Relaxed structures from a DFT study of CHF3 adsorbed on hydroxylated monoclinic ZrO2(-111), with 4.5 bridging OH per nm²

They can include metastable forms and reference structures, such as a clean host or a free molecule. Learned potentials proposed many of the starting structures, and made any amorphous part.

A slab (CF3H13O78Zr36), relaxed in r2SCAN+rVV10 with the first 45 atoms held:
131
Lattice="11.9703 0 0 -4.9808 11.1149 0 0 0 27" pbc="T T F"
H 0.136 2.003 5.001
H 6.455 5.707 5.001
H 0.808 9.414 5
H 7.439 2.711 5.131
H 1.79 6.416 5.131
H -3.862 10.115 5.135
O -0.314 2.757 5.399
O 6.005 6.461 5.4
O 0.357 10.167 5.4
O 7.946 3.331 5.665
O 2.297 7.037 5.664
O -3.355 10.739 5.665
O 10.665 0.424 6.316
O 5.014 4.129 6.315
O -0.636 7.834 6.316
O 4.149 0.677 6.63
O 8.146 0.699 6.563
Zr 9.684 2.355 6.648
O -1.501 4.382 6.631
O 2.496 4.404 6.561
Zr 4.033 6.059 6.648
O -3.155 8.109 6.562
O 4.819 8.087 6.63
Zr -1.617 9.764 6.647
Zr 3.741 2.632 7.046
Zr -1.91 6.337 7.046
Zr 4.411 10.042 7.046
Zr 6.226 0.108 7.101
Zr 0.575 3.813 7.1
Zr 6.894 7.518 7.101
O 1.75 2.014 7.175
O 8.07 5.719 7.178
O 2.42 9.424 7.178
Zr 0.501 0.4 7.405
Zr 6.821 4.106 7.405
Zr 1.17 7.811 7.405
O 5.89 2.14 7.743
O 0.24 5.845 7.743
O 6.559 9.55 7.743
O -0.659 2.231 8.026
O 5.661 5.936 8.027
O 0.011 9.641 8.027
O 8.57 3.07 8.241
O 2.919 6.775 8.241
O -2.731 10.48 8.24
O 3.796 3.014 8.99
O -1.853 6.715 8.989
O 4.467 10.424 8.987
O 6.683 0.197 9.319
O 1.038 3.902 9.321
O 7.355 7.603 9.316
O 0.242 0.315 9.546
O 6.562 4.021 9.545
O 0.911 7.723 9.546
Zr 5.557 2.034 9.85
Zr -0.087 5.734 9.845
Zr 6.231 9.44 9.843
O 4.244 0.464 10.013
O -1.403 4.169 10.011
O 4.915 7.874 10.01
Zr -0.282 2.342 10.171
Zr 6.038 6.043 10.166
Zr 0.385 9.75 10.168
Zr 8.62 3.557 10.262
Zr 2.969 7.262 10.26
Zr -2.683 10.965 10.262
O 9.744 1.726 10.42
O 4.092 5.434 10.422
O -1.56 9.133 10.415
Zr 8.423 0.162 10.582
Zr 2.781 3.862 10.595
Zr -2.876 7.567 10.586
O 1.777 1.875 10.887
O 8.097 5.579 10.886
O 2.445 9.286 10.881
O 7.304 1.998 11.109
O 1.654 5.7 11.12
O -4.001 9.399 11.11
O -1.107 6.588 11.443
O 5.207 10.289 11.439
O 4.542 2.884 11.45
O -0.228 2.838 12.197
O 6.103 6.551 12.189
O 0.441 10.238 12.194
O 8.997 3.665 12.396
O 3.339 7.375 12.396
O -2.31 11.057 12.39
O 8.095 0.053 12.684
O 2.446 3.754 12.702
O -3.206 7.456 12.692
Zr 1.525 1.777 13.024
Zr 7.848 5.482 13.025
Zr 2.192 9.197 13.021
O 0.267 0.173 13.251
Zr 7.763 2.088 13.324
O 6.587 3.887 13.251
Zr 2.116 5.791 13.328
O 0.944 7.588 13.277
Zr -3.533 9.493 13.325
Zr 4.601 3.259 13.404
Zr -1.048 6.963 13.382
Zr 5.268 10.678 13.375
O 5.846 1.485 13.85
O 9.838 1.518 13.794
Zr -1.347 3.541 13.791
O 4.186 5.239 13.782
Zr 4.978 7.269 13.759
O -1.462 8.922 13.797
Zr -0.683 10.948 13.784
O 0.193 5.198 13.866
O 6.509 8.9 13.864
O 3.322 1.742 14.095
O -2.327 5.468 14.121
O 3.991 9.182 14.112
O 0.391 2.556 14.76
O 6.686 6.266 14.777
O 1.063 9.979 14.764
O 8.643 3.138 15.029
O -2.656 10.544 15.03
O 3.025 6.852 15.055
H 0.912 3.156 15.304
H 7.201 6.902 15.285
H 1.568 10.616 15.281
H 1.872 0.181 15.429
H 8.185 3.882 15.435
H 2.574 7.611 15.442
F 4.882 3.486 15.953
H 4.202 5.365 16.277
F 2.791 3.948 16.352
C 4.048 4.345 16.618
F 4.275 4.178 17.915

A slab (CF3H13O78Zr36), relaxed in r2SCAN+rVV10 with the first 45 atoms held:
131
Lattice="11.9703 0 0 -4.9808 11.1149 0 0 0 27" pbc="T T F"
H 0.136 2.003 5.001
H 6.455 5.707 5.001
H 0.808 9.414 5
H 7.439 2.711 5.131
H 1.79 6.416 5.131
H -3.862 10.115 5.135
O -0.314 2.757 5.399
O 6.005 6.461 5.4
O 0.357 10.167 5.4
O 7.946 3.331 5.665
O 2.297 7.037 5.664
O -3.355 10.739 5.665
O 10.665 0.424 6.316
O 5.014 4.129 6.315
O -0.636 7.834 6.316
O 4.149 0.677 6.63
O 8.146 0.699 6.563
Zr 9.684 2.355 6.648
O -1.501 4.382 6.631
O 2.496 4.404 6.561
Zr 4.033 6.059 6.648
O -3.155 8.109 6.562
O 4.819 8.087 6.63
Zr -1.617 9.764 6.647
Zr 3.741 2.632 7.046
Zr -1.91 6.337 7.046
Zr 4.411 10.042 7.046
Zr 6.226 0.108 7.101
Zr 0.575 3.813 7.1
Zr 6.894 7.518 7.101
O 1.75 2.014 7.175
O 8.07 5.719 7.178
O 2.42 9.424 7.178
Zr 0.501 0.4 7.405
Zr 6.821 4.106 7.405
Zr 1.17 7.811 7.405
O 5.89 2.14 7.743
O 0.24 5.845 7.743
O 6.559 9.55 7.743
O -0.659 2.231 8.026
O 5.661 5.936 8.027
O 0.011 9.641 8.027
O 8.57 3.07 8.241
O 2.919 6.775 8.241
O -2.731 10.48 8.24
O 3.797 3.01 8.989
O -1.853 6.719 8.987
O 4.466 10.425 8.991
O 6.689 0.198 9.322
O 1.035 3.898 9.315
O 7.352 7.607 9.318
O 0.242 0.316 9.545
O 6.562 4.018 9.546
O 0.911 7.725 9.547
Zr 5.563 2.029 9.845
Zr -0.089 5.735 9.843
Zr 6.226 9.444 9.85
O 4.247 0.464 10.01
O -1.405 4.169 10.009
O 4.914 7.873 10.013
Zr -0.282 2.338 10.166
Zr 6.036 6.045 10.168
Zr 0.388 9.752 10.171
Zr 8.619 3.557 10.26
Zr 2.967 7.26 10.262
Zr -2.681 10.967 10.261
O 9.743 1.728 10.422
O 4.09 5.428 10.416
O -1.557 9.136 10.42
Zr 8.431 0.157 10.595
Zr 2.774 3.862 10.586
Zr -2.877 7.571 10.582
O 1.777 1.874 10.886
O 8.095 5.582 10.881
O 2.447 9.285 10.887
O 7.304 1.995 11.12
O 1.649 5.694 11.11
O -3.997 9.408 11.108
O 4.543 2.883 11.443
O -1.113 6.584 11.439
O 5.211 10.293 11.451
O -0.217 2.846 12.189
O 6.091 6.533 12.194
O 0.442 10.248 12.196
O 8.99 3.67 12.396
O 3.34 7.352 12.391
O -2.303 11.075 12.396
O 8.096 0.048 12.702
O 2.444 3.751 12.692
O -3.205 7.462 12.684
Zr 1.528 1.777 13.025
Zr 7.843 5.492 13.021
Zr 2.194 9.187 13.024
O 0.267 0.181 13.249
Zr 7.766 2.086 13.327
O 6.594 3.883 13.277
Zr 2.118 5.788 13.325
O 0.937 7.583 13.252
Zr -3.538 9.497 13.324
Zr 4.602 3.258 13.382
Zr -1.052 6.973 13.375
Zr 5.271 10.668 13.405
O 9.836 1.533 13.78
Zr -1.341 3.564 13.759
O 4.189 5.217 13.796
Zr 4.968 7.243 13.785
O -1.463 8.928 13.794
O 6.516 8.895 13.85
Zr -0.678 10.951 13.79
O 5.843 1.493 13.867
O 0.189 5.195 13.862
O 3.323 1.763 14.121
O -2.328 5.477 14.113
O 3.993 9.152 14.095
O 0.367 2.559 14.776
O 6.714 6.274 14.764
O 1.06 9.968 14.76
O 2.995 6.839 15.029
O -2.658 10.547 15.029
O 8.675 3.144 15.055
H 0.883 3.193 15.286
H 7.219 6.91 15.282
H 1.581 10.572 15.3
H 1.864 0.176 15.436
H 8.224 3.901 15.446
H 2.544 7.591 15.43
F 5.555 10.903 15.954
H 9.829 1.662 16.265
F 8.443 0.223 16.372
C 9.696 0.643 16.62
F 9.94 0.493 17.915

A slab (CF3H13O78Zr36), relaxed in r2SCAN+rVV10 with the first 45 atoms held:
131
Lattice="11.9703 0 0 -4.9808 11.1149 0 0 0 27" pbc="T T F"
H 0.136 2.003 5.001
H 6.455 5.707 5.001
H 0.808 9.414 5
H 7.439 2.711 5.131
H 1.79 6.416 5.131
H -3.862 10.115 5.135
O -0.314 2.757 5.399
O 6.005 6.461 5.4
O 0.357 10.167 5.4
O 7.946 3.331 5.665
O 2.297 7.037 5.664
O -3.355 10.739 5.665
O 10.665 0.424 6.316
O 5.014 4.129 6.315
O -0.636 7.834 6.316
O 4.149 0.677 6.63
O 8.146 0.699 6.563
Zr 9.684 2.355 6.648
O -1.501 4.382 6.631
O 2.496 4.404 6.561
Zr 4.033 6.059 6.648
O -3.155 8.109 6.562
O 4.819 8.087 6.63
Zr -1.617 9.764 6.647
Zr 3.741 2.632 7.046
Zr -1.91 6.337 7.046
Zr 4.411 10.042 7.046
Zr 6.226 0.108 7.101
Zr 0.575 3.813 7.1
Zr 6.894 7.518 7.101
O 1.75 2.014 7.175
O 8.07 5.719 7.178
O 2.42 9.424 7.178
Zr 0.501 0.4 7.405
Zr 6.821 4.106 7.405
Zr 1.17 7.811 7.405
O 5.89 2.14 7.743
O 0.24 5.845 7.743
O 6.559 9.55 7.743
O -0.659 2.231 8.026
O 5.661 5.936 8.027
O 0.011 9.641 8.027
O 8.57 3.07 8.241
O 2.919 6.775 8.241
O -2.731 10.48 8.24
O 3.797 3.01 8.989
O -1.853 6.719 8.987
O 4.466 10.425 8.991
O 6.689 0.198 9.322
O 1.035 3.898 9.315
O 7.353 7.607 9.318
O 0.242 0.317 9.545
O 6.562 4.018 9.546
O 0.911 7.725 9.547
Zr 5.564 2.03 9.845
Zr -0.088 5.735 9.843
Zr 6.227 9.444 9.85
O 4.247 0.464 10.01
O -1.405 4.169 10.009
O 4.914 7.873 10.013
Zr -0.282 2.339 10.166
Zr 6.036 6.045 10.168
Zr 0.388 9.752 10.171
Zr 8.619 3.557 10.261
Zr 2.967 7.26 10.262
Zr -2.68 10.967 10.261
O 9.743 1.728 10.422
O 4.09 5.428 10.416
O -1.557 9.136 10.42
Zr 8.431 0.157 10.595
Zr 2.774 3.862 10.586
Zr -2.877 7.571 10.581
O 1.778 1.874 10.886
O 8.095 5.582 10.881
O 2.447 9.285 10.887
O 7.304 1.995 11.12
O 1.649 5.694 11.109
O -3.997 9.408 11.108
O 4.543 2.883 11.443
O -1.113 6.584 11.438
O 5.211 10.293 11.451
O -0.217 2.847 12.189
O 6.091 6.533 12.194
O 0.442 10.248 12.197
O 8.99 3.67 12.396
O 3.34 7.352 12.39
O -2.303 11.075 12.395
O 8.096 0.048 12.702
O 2.445 3.751 12.692
O -3.205 7.463 12.684
Zr 1.528 1.777 13.025
Zr 7.843 5.493 13.021
Zr 2.195 9.187 13.024
O 0.267 0.181 13.249
Zr 7.767 2.086 13.327
O 6.595 3.883 13.277
Zr 2.118 5.788 13.325
O 0.937 7.583 13.251
Zr -3.538 9.498 13.324
Zr 4.603 3.258 13.382
Zr -1.051 6.973 13.374
Zr 5.272 10.668 13.405
O 9.837 1.533 13.78
Zr -1.341 3.564 13.759
O 4.189 5.217 13.797
Zr 4.968 7.243 13.785
O -1.463 8.928 13.794
O 6.516 8.895 13.85
Zr -0.678 10.951 13.79
O 5.844 1.493 13.867
O 0.19 5.195 13.863
O 3.323 1.764 14.121
O -2.328 5.478 14.113
O 3.993 9.152 14.095
O 0.367 2.56 14.776
O 6.714 6.275 14.764
O 1.061 9.967 14.76
O 2.995 6.839 15.029
O -2.658 10.548 15.028
O 8.677 3.145 15.055
H 0.884 3.193 15.286
H 7.219 6.911 15.281
H 1.581 10.57 15.302
H 1.864 0.177 15.435
H 8.226 3.903 15.445
H 2.543 7.591 15.43
F 5.557 10.899 15.955
H 9.852 1.664 16.271
F 8.448 0.24 16.368
C 9.706 0.645 16.621
F 9.944 0.488 17.917

A slab (CF3H13O78Zr36), relaxed in r2SCAN+rVV10 with the first 45 atoms held:
131
Lattice="11.9703 0 0 -4.9808 11.1149 0 0 0 27" pbc="T T F"
H 0.136 2.003 5.001
H 6.455 5.707 5.001
H 0.808 9.414 5
H 7.439 2.711 5.131
H 1.79 6.416 5.131
H -3.862 10.115 5.135
O -0.314 2.757 5.399
O 6.005 6.461 5.4
O 0.357 10.167 5.4
O 7.946 3.331 5.665
O 2.297 7.037 5.664
O -3.355 10.739 5.665
O 10.665 0.424 6.316
O 5.014 4.129 6.315
O -0.636 7.834 6.316
O 4.149 0.677 6.63
O 8.146 0.699 6.563
Zr 9.684 2.355 6.648
O -1.501 4.382 6.631
O 2.496 4.404 6.561
Zr 4.033 6.059 6.648
O -3.155 8.109 6.562
O 4.819 8.087 6.63
Zr -1.617 9.764 6.647
Zr 3.741 2.632 7.046
Zr -1.91 6.337 7.046
Zr 4.411 10.042 7.046
Zr 6.226 0.108 7.101
Zr 0.575 3.813 7.1
Zr 6.894 7.518 7.101
O 1.75 2.014 7.175
O 8.07 5.719 7.178
O 2.42 9.424 7.178
Zr 0.501 0.4 7.405
Zr 6.821 4.106 7.405
Zr 1.17 7.811 7.405
O 5.89 2.14 7.743
O 0.24 5.845 7.743
O 6.559 9.55 7.743
O -0.659 2.231 8.026
O 5.661 5.936 8.027
O 0.011 9.641 8.027
O 8.57 3.07 8.241
O 2.919 6.775 8.241
O -2.731 10.48 8.24
O 3.796 3.015 8.99
O -1.853 6.715 8.989
O 4.467 10.425 8.987
O 6.683 0.197 9.319
O 1.038 3.902 9.321
O 7.355 7.603 9.316
O 0.242 0.315 9.546
O 6.562 4.021 9.545
O 0.911 7.723 9.546
Zr 5.557 2.034 9.85
Zr -0.087 5.734 9.845
Zr 6.231 9.44 9.843
O 4.245 0.464 10.013
O -1.403 4.169 10.01
O 4.915 7.874 10.009
Zr -0.281 2.342 10.171
Zr 6.038 6.044 10.166
Zr 0.385 9.75 10.168
Zr 8.62 3.557 10.262
Zr 2.969 7.262 10.26
Zr -2.683 10.965 10.262
O 9.744 1.727 10.42
O 4.092 5.434 10.422
O -1.56 9.133 10.415
Zr 8.424 0.162 10.582
Zr 2.781 3.862 10.595
Zr -2.876 7.567 10.586
O 1.777 1.875 10.887
O 8.097 5.579 10.886
O 2.445 9.287 10.881
O 7.304 1.998 11.109
O 1.654 5.7 11.12
O -4.001 9.399 11.109
O -1.107 6.588 11.443
O 5.207 10.289 11.439
O 4.542 2.884 11.45
O -0.228 2.839 12.196
O 6.104 6.552 12.189
O 0.441 10.239 12.194
O 8.998 3.665 12.396
O 3.34 7.375 12.396
O -2.31 11.057 12.39
O 8.096 0.053 12.684
O 2.446 3.753 12.702
O -3.206 7.456 12.692
Zr 1.525 1.777 13.024
Zr 7.848 5.483 13.025
Zr 2.192 9.198 13.021
O 0.267 0.174 13.251
Zr 7.763 2.088 13.324
O 6.587 3.887 13.25
Zr 2.116 5.791 13.327
O 0.944 7.588 13.277
Zr -3.533 9.493 13.325
Zr 4.602 3.259 13.404
Zr -1.048 6.964 13.382
Zr 5.269 10.678 13.375
O 5.847 1.485 13.85
O 9.838 1.519 13.794
Zr -1.347 3.541 13.791
O 4.186 5.239 13.78
Zr 4.979 7.27 13.759
O -1.461 8.922 13.796
Zr -0.682 10.948 13.784
O 0.193 5.198 13.866
O 6.51 8.9 13.863
O 3.323 1.742 14.095
O -2.327 5.469 14.121
O 3.992 9.182 14.113
O 0.392 2.558 14.76
O 6.688 6.266 14.776
O 1.064 9.98 14.764
O 8.643 3.138 15.029
O -2.655 10.544 15.029
O 3.026 6.85 15.055
H 0.913 3.159 15.303
H 7.204 6.899 15.286
H 1.569 10.616 15.281
H 1.874 0.18 15.43
H 8.184 3.882 15.435
H 2.575 7.609 15.443
F 4.878 3.489 15.954
H 4.187 5.368 16.264
F 2.788 3.942 16.368
C 4.044 4.35 16.618
F 4.284 4.198 17.914
